Relaxed surfaces of Cu2MoIrRe2S8 (I-42m)

Miller indices refer to the conventional cell with roughly a = 9.7 Å, c = 19.4 Å. A slab's termination, or an adsorbate's site, needn't be the most stable one. Unless it was free, the lattice is the bulk crystal's, which may come from another functional.

A (001) slab (16 Cu, 8 Ir, 8 Mo, 16 Re and 64 S atoms), relaxed in r2SCAN with the first 56 atoms held:
112
Lattice="9.7948 0 0 0 9.7948 0 0 0 32.8639" pbc="T T F"
Cu 7.182 2.612 11.897
Cu 2.612 7.182 11.897
S 1.311 1.311 13.245
S 6.09 1.32 13.203
S 8.475 3.705 13.203
S 1.32 6.09 13.203
S 3.705 8.475 13.203
S 8.484 8.484 13.245
S 3.49 3.49 13.257
S 6.305 6.305 13.257
Re 3.832 0.97 13.49
Re 0.97 3.832 13.49
Re 8.825 5.963 13.49
Re 5.963 8.825 13.49
Cu 4.897 4.897 14.403
Cu 0 0 14.579
Re 5.867 1.066 15.492
Re 8.729 3.928 15.492
Re 1.066 5.867 15.492
Re 3.928 8.729 15.492
S 8.387 1.407 15.725
S 6.208 3.586 15.737
S 3.586 6.208 15.737
S 1.407 8.387 15.725
S 3.578 1.193 15.779
S 1.193 3.578 15.779
S 8.602 6.217 15.779
S 6.217 8.602 15.779
Cu 2.285 2.285 17.085
Cu 7.51 7.51 17.085
S 6.132 1.344 17.97
S 8.451 3.663 17.97
S 1.344 6.132 17.97
S 3.663 8.451 17.97
Ir 8.524 1.271 18.11
Ir 1.271 8.524 18.11
S 3.604 3.604 18.155
S 6.191 6.191 18.155
S 1.059 1.059 18.337
Mo 5.903 3.892 18.338
Mo 3.892 5.903 18.338
S 8.736 8.736 18.337
Cu 4.897 0 19.388
Cu 0 4.897 19.388
S 8.736 1.059 20.44
Mo 3.892 3.892 20.439
Mo 5.903 5.903 20.439
S 1.059 8.736 20.44
S 6.191 3.604 20.622
S 3.604 6.191 20.622
Ir 1.271 1.271 20.666
Ir 8.524 8.524 20.666
S 3.663 1.344 20.806
S 1.344 3.663 20.806
S 8.451 6.132 20.806
S 6.132 8.451 20.806
Cu 2.573 2.573 7.476
Cu 7.222 7.222 7.476
S 1.226 1.226 8.273
S 6.342 1.248 8.309
S 8.547 3.453 8.309
S 1.248 6.342 8.309
S 3.453 8.547 8.309
S 8.569 8.569 8.273
Ir 6.214 3.581 8.451
S 3.861 3.861 8.458
S 5.934 5.934 8.458
Ir 3.581 6.214 8.451
Mo 8.734 1.061 8.731
Mo 1.061 8.734 8.731
Cu 4.897 0 9.555
Cu 0 4.897 9.555
Mo 1.042 1.042 10.665
S 5.945 3.85 10.653
S 3.85 5.945 10.653
Mo 8.753 8.753 10.665
Ir 3.637 3.637 10.863
Ir 6.158 6.158 10.863
S 3.563 1.241 11.009
S 8.541 1.254 10.959
S 1.241 3.563 11.009
S 8.554 6.232 11.009
S 1.254 8.541 10.959
S 6.232 8.554 11.009
Cu 7.509 2.286 21.677
Cu 2.286 7.509 21.677
S 6.182 1.187 22.943
S 8.608 3.613 22.943
S 1.187 6.182 22.943
S 3.613 8.608 22.943
S 1.396 1.396 23.076
S 3.584 3.584 23.075
S 6.211 6.211 23.075
S 8.399 8.399 23.076
Re 3.896 1.077 23.286
Re 1.077 3.896 23.286
Re 8.718 5.899 23.286
Re 5.899 8.718 23.286
Cu 0 0 24.348
Cu 4.897 4.897 24.483
Re 5.963 1.023 25.157
Re 8.771 3.832 25.157
Re 1.023 5.963 25.157
Re 3.832 8.771 25.157
S 8.381 1.413 25.503
S 6.357 3.438 25.509
S 3.438 6.357 25.509
S 1.413 8.381 25.503
S 3.684 1.265 25.659
S 1.265 3.684 25.659
S 8.53 6.111 25.659
S 6.111 8.53 25.659

A (100) slab (24 Cu, 12 Ir, 12 Mo, 24 Re and 96 S atoms), relaxed in r2SCAN:
168
Lattice="9.7948 0 0 0 19.5896 0 0 0 28.9447" pbc="T T F"
Cu 7.206 2.464 7.56
Cu 2.589 17.125 7.56
S 3.652 8.467 8.184
S 6.143 11.122 8.184
S 5.932 1.032 8.344
S 1.227 1.602 8.301
S 3.358 3.68 8.312
S 8.567 3.825 8.3
S 1.262 6.252 8.275
S 8.533 13.338 8.275
S 1.228 15.765 8.3
S 6.437 15.909 8.312
S 8.568 17.988 8.301
S 3.863 18.558 8.344
Ir 3.559 1.344 8.357
S 6.406 6.281 8.392
S 8.472 8.371 8.402
S 1.323 11.219 8.402
S 3.389 13.308 8.392
Ir 6.235 18.245 8.357
Mo 5.947 8.804 8.643
Mo 3.848 10.786 8.643
Re 1.027 3.967 8.737
Re 8.768 15.623 8.737
Re 8.771 6.067 8.81
Re 1.023 13.522 8.81
Cu 0 0 9.474
Cu 4.944 4.877 9.462
Cu 4.851 14.712 9.462
Cu 0 9.795 9.564
Mo 3.904 8.71 10.547
Mo 5.891 10.879 10.547
S 3.846 1.044 10.575
Re 1.112 5.955 10.634
Re 8.682 13.635 10.634
S 5.949 18.546 10.575
Re 8.788 3.914 10.684
Re 1.006 15.675 10.684
Ir 6.149 1.266 10.778
S 1.384 8.403 10.816
S 8.411 11.187 10.816
Ir 3.646 18.323 10.778
S 8.543 1.419 10.876
S 1.276 3.661 10.931
S 3.615 6.152 10.896
S 6.199 8.605 10.897
S 3.596 10.985 10.897
S 6.179 13.437 10.896
S 8.519 15.929 10.931
S 1.251 18.17 10.876
S 6.298 3.663 10.956
S 8.65 6.196 11.03
S 1.145 13.394 11.03
S 3.496 15.927 10.956
Cu 2.635 2.264 11.848
Cu 7.16 17.325 11.848
Cu 7.482 7.518 12.221
Cu 2.313 12.071 12.221
S 1.431 6.146 13.117
S 3.676 8.374 13.125
S 6.119 11.216 13.125
S 8.364 13.443 13.117
S 1.299 1.229 13.185
S 6.235 1.395 13.181
S 3.709 3.594 13.154
S 8.474 3.633 13.181
Ir 1.282 8.526 13.209
Ir 8.513 11.064 13.209
S 1.321 15.957 13.181
S 6.086 15.996 13.154
S 3.559 18.194 13.181
S 8.496 18.36 13.185
S 6.211 6.172 13.272
S 3.584 13.418 13.272
Re 3.928 5.885 13.415
S 8.744 8.747 13.417
S 1.051 10.843 13.417
Re 5.867 13.704 13.415
Mo 8.789 1.05 13.458
Re 5.965 3.883 13.496
Re 3.83 15.706 13.496
Mo 1.005 18.54 13.458
Cu 4.897 0 14.472
Cu 0 4.98 14.472
Cu 4.897 9.795 14.472
Cu 0 14.61 14.472
Re 3.83 3.883 15.449
Re 5.965 15.706 15.449
Mo 1.005 1.05 15.486
Re 5.867 5.885 15.529
S 1.051 8.747 15.528
S 8.744 10.843 15.528
Re 3.928 13.704 15.529
Mo 8.789 18.54 15.486
S 3.584 6.172 15.673
Ir 8.513 8.526 15.735
Ir 1.282 11.064 15.735
S 6.211 13.418 15.673
S 8.496 1.229 15.76
S 3.559 1.395 15.764
S 1.321 3.633 15.764
S 6.086 3.594 15.791
S 8.364 6.146 15.828
S 6.119 8.374 15.82
S 3.676 11.216 15.82
S 1.431 13.443 15.828
S 3.709 15.996 15.791
S 8.474 15.957 15.764
S 6.235 18.194 15.764
S 1.299 18.36 15.76
Cu 2.313 7.518 16.724
Cu 7.482 12.071 16.724
Cu 7.16 2.264 17.097
Cu 2.635 17.325 17.097
S 1.145 6.196 17.915
S 8.65 13.394 17.915
S 3.496 3.663 17.989
S 8.519 3.661 18.013
S 6.179 6.152 18.049
S 3.596 8.605 18.047
S 6.199 10.985 18.047
S 3.615 13.437 18.049
S 1.276 15.929 18.013
S 6.298 15.927 17.989
S 1.251 1.419 18.069
S 8.411 8.403 18.129
S 1.384 11.187 18.129
S 8.543 18.17 18.069
Ir 3.646 1.266 18.167
Ir 6.149 18.323 18.167
Re 1.006 3.914 18.26
Re 8.682 5.955 18.311
Re 1.112 13.635 18.311
Re 8.788 15.675 18.26
S 5.949 1.044 18.369
Mo 5.891 8.71 18.397
Mo 3.904 10.879 18.397
S 3.846 18.546 18.369
Cu 0 9.795 19.381
Cu 0 0 19.47
Cu 4.851 4.877 19.483
Cu 4.944 14.712 19.483
Re 1.023 6.067 20.135
Re 8.771 13.522 20.135
Re 8.768 3.967 20.207
Re 1.027 15.623 20.207
Mo 3.848 8.804 20.302
Mo 5.947 10.786 20.302
S 1.323 8.371 20.543
S 8.472 11.219 20.543
S 3.863 1.032 20.601
Ir 6.235 1.344 20.587
S 8.568 1.602 20.643
S 6.437 3.68 20.633
S 1.228 3.825 20.645
S 3.389 6.281 20.553
S 6.406 13.308 20.553
S 8.567 15.765 20.645
S 3.358 15.909 20.633
S 1.227 17.988 20.643
Ir 3.559 18.245 20.587
S 5.932 18.558 20.601
S 8.533 6.252 20.669
S 1.262 13.338 20.669
S 6.143 8.467 20.761
S 3.652 11.122 20.761
Cu 2.589 2.464 21.385
Cu 7.206 17.125 21.385

A (101) slab (16 Cu, 8 Ir, 8 Mo, 16 Re and 64 S atoms), relaxed in r2SCAN with the first 69 atoms held:
112
Lattice="9.7948 0 0 -4.8974 10.9509 0 0 0 33.4058" pbc="T T F"
S 3.663 3.713 11.572
Re -1.066 9.622 11.638
Ir 1.271 3.806 11.7
S 1.193 9.209 11.823
S -3.586 9.25 11.834
S -1.059 3.914 11.991
Cu 2.285 7.463 12.395
Re 5.867 0.418 12.619
Ir -1.271 6.092 12.843
S 6.132 6.25 12.84
S 3.578 0.619 12.861
S 1.059 5.794 12.931
S 8.387 0.475 13.029
Cu 4.897 4.38 13.408
S -1.407 8.286 13.788
S 1.059 2.966 13.885
S 6.132 2.511 13.977
Ir 8.524 2.669 13.973
S 3.578 8.142 13.956
Re 5.867 8.342 14.198
Cu 2.285 1.298 14.422
S -1.059 4.847 14.826
S -3.705 10.503 14.994
S 1.311 10.461 14.983
Ir 1.271 4.955 15.116
S 3.663 5.047 15.245
Re 3.832 10.089 15.178
Cu 0 8.682 15.559
S 8.451 1.474 16.051
S 3.604 1.665 16.08
S 6.217 7.075 16.089
Re 3.928 7.389 16.104
S 1.407 7.027 16.305
Mo 5.903 1.7 16.419
Cu -2.285 5.419 16.482
Re -3.832 9.222 16.913
S 6.191 3.872 17.184
S 1.344 4.01 17.319
S -1.311 9.289 17.328
Mo 3.892 3.58 17.359
S 3.705 9.323 17.355
Cu 0 2.19 17.789
Mo 3.892 0.801 18.218
S -1.193 6.009 18.222
S 3.586 6.043 18.249
S 1.344 0.37 18.258
S 6.191 0.509 18.394
Re 1.066 6.109 18.664
Cu 2.612 9.912 19.095
Mo 5.903 2.68 19.158
S -3.49 8.304 19.272
S 3.604 2.715 19.497
S 8.451 2.907 19.527
Re -0.97 7.942 19.473
S 1.32 8.256 19.488
Cu 4.897 6.649 20.018
S -1.234 10.284 20.333
Re -1.066 5.242 20.399
Ir -3.627 10.376 20.461
S 1.193 4.828 20.583
S 6.208 4.87 20.594
S 3.838 10.484 20.752
Cu 2.285 3.082 21.156
Re 0.97 6.989 21.379
Ir 8.524 1.711 21.604
S 6.132 1.869 21.601
S -1.32 7.189 21.622
S 1.059 1.414 21.692
S 3.49 7.045 21.79
S -1.662 6.323 7.248
S 3.671 6.22 7.3
Mo 6.008 6.504 7.898
S 1.313 8.517 8.528
S -3.755 8.705 8.586
Mo 3.762 8.116 8.715
Cu -0.028 6.612 8.908
S -1.249 10.411 9.41
Mo 3.793 5.332 9.488
S 3.386 10.429 9.529
S 1.452 4.942 9.564
S 6.148 4.964 9.593
Re 1.021 10.409 9.964
Cu 7.387 3.415 10.42
Mo 5.941 7.189 10.428
S 1.557 1.726 10.604
S 6.184 1.653 10.621
Re 3.881 1.317 10.793
S 3.627 7.178 10.768
S -1.35 7.301 10.764
Cu -0.01 0.139 11.152
Cu 0.006 10.933 22.235
S -1.405 3.91 22.548
S 3.647 3.783 22.598
Ir 3.581 9.221 22.643
S 1.263 9.065 22.668
S -3.838 9.511 22.674
Re 5.897 3.974 22.969
Cu -2.653 7.82 23.139
S 8.737 0.4 23.644
S 1.353 6.055 23.659
Ir 1.303 0.6 23.804
Re 3.706 5.68 23.761
Cu 0.319 4.098 23.938
S 6.008 6.159 23.864
S 3.625 0.71 24.035
Re 3.749 3.03 24.677
Cu 7.433 1.214 25.05
S 6.021 2.734 24.997
S 1.452 2.56 25.058
Re 5.579 4.856 25.653
S 3.345 4.969 25.995
S 6.662 5.415 27.384

A (110) slab (16 Cu, 8 Ir, 8 Mo, 16 Re and 64 S atoms), relaxed in r2SCAN with the first 49 atoms held:
112
Lattice="11.9961 0 0 -3.9987 11.3101 0 0 0 27.0095" pbc="T T F"
S 8.076 0.707 10.843
Re 6.012 1.753 10.821
Cu 1.999 2.828 10.753
S 4.21 3.497 10.831
S 10.023 3.461 10.843
Re 8.349 5.058 10.821
S 6.103 6.175 10.831
Cu 5.998 8.483 10.753
Cu 10.115 1.33 10.985
Re -1.143 5.133 12.192
S -1.008 9.195 12.226
Re 2.777 10.677 12.192
S 6.98 3.547 12.362
S 2.992 6.367 12.387
Ir -2.955 10.572 12.419
S 4.894 0.67 12.53
S 8.997 6.472 12.53
S 0.887 3.71 12.576
S 4.795 9.238 12.576
S 11.138 0.607 12.718
Mo 4.857 5.048 12.794
S 7.856 0.49 14.216
S 1.723 0.616 14.216
Cu 3.747 1.308 14.216
Ir -0.006 2.205 14.216
Cu 8.069 2.777 14.216
S 3.95 3.45 14.216
S 10.154 3.74 14.216
Mo 2.32 5.1 14.216
S -0.053 6.25 14.216
S 6.062 6.436 14.216
Cu 8.013 7.342 14.216
Mo 3.962 7.423 14.216
Cu -0.072 8.533 14.216
S 2.088 9.277 14.216
S 7.991 9.48 14.216
Ir 5.916 10.581 14.216
Mo 4.857 5.048 15.638
S 11.138 0.607 15.714
S 4.894 0.67 15.902
S 0.887 3.71 15.856
S 8.997 6.472 15.902
S 4.795 9.238 15.856
S 2.992 6.367 16.045
Ir -2.955 10.572 16.013
S 6.98 3.547 16.07
Re -1.143 5.133 16.24
S -1.008 9.195 16.206
Re 2.777 10.677 16.24
S 1.843 0.501 6.704
S 8.139 9.406 6.704
S 4.112 3.766 7.18
S 5.817 6.177 7.18
S 8.16 0.467 7.413
S 10.277 3.461 7.413
S 0.029 6.031 7.442
S 2.321 9.272 7.442
Cu 2.664 2.264 7.545
Cu 6.751 8.044 7.545
Mo 0.063 1.792 7.573
Ir 1.952 4.742 7.563
Ir 4.177 7.889 7.563
Mo 6.329 10.654 7.573
Cu 8.344 2.582 7.861
Cu 0.512 8.121 7.851
Mo -3.093 10.669 8.588
S 3.241 6.191 8.699
S 4.975 0.818 8.904
S 8.884 6.347 8.904
S 0.755 3.551 9.039
Ir 5.093 4.881 9.036
S 4.901 9.414 9.039
S -0.985 9.179 9.129
S 11.121 0.619 9.258
S 7.016 3.521 9.334
Re -1.223 5.033 9.351
Re 2.845 10.786 9.351
Cu 2.173 6.946 10.437
S 2.111 0.499 10.639
S 8.23 9.153 10.639
S 0.091 6.363 10.679
Re -1.984 7.395 10.678
S 2.028 9.103 10.679
Re 0.364 10.716 10.678
Cu 2.195 2.831 17.345
Cu 6.06 8.296 17.345
S 2.245 0.665 17.562
S 8.142 0.681 17.635
Re 6.036 1.758 17.611
S 10.069 3.406 17.635
S 4.267 3.503 17.623
Re 8.352 5.033 17.611
S 6.117 6.119 17.623
S 8.119 8.972 17.562
Re -1.988 7.394 17.723
Re 0.363 10.72 17.723
Cu 10.505 1.055 17.822
S 0.123 6.36 17.812
S 2.042 9.074 17.812
Cu 2.29 6.864 18.133
Mo -3.273 10.797 18.76
Re -1.266 5.06 19.028
Re 2.805 10.817 19.028
S 6.967 3.556 19.104
Ir 4.997 4.949 19.18
S -1.251 9.367 19.221
S 5 0.81 19.52
S 8.9 6.326 19.52
S 11.179 0.578 19.901
S 3.302 6.148 19.918
S -0.269 4.292 20.72
S 3.861 10.133 20.72
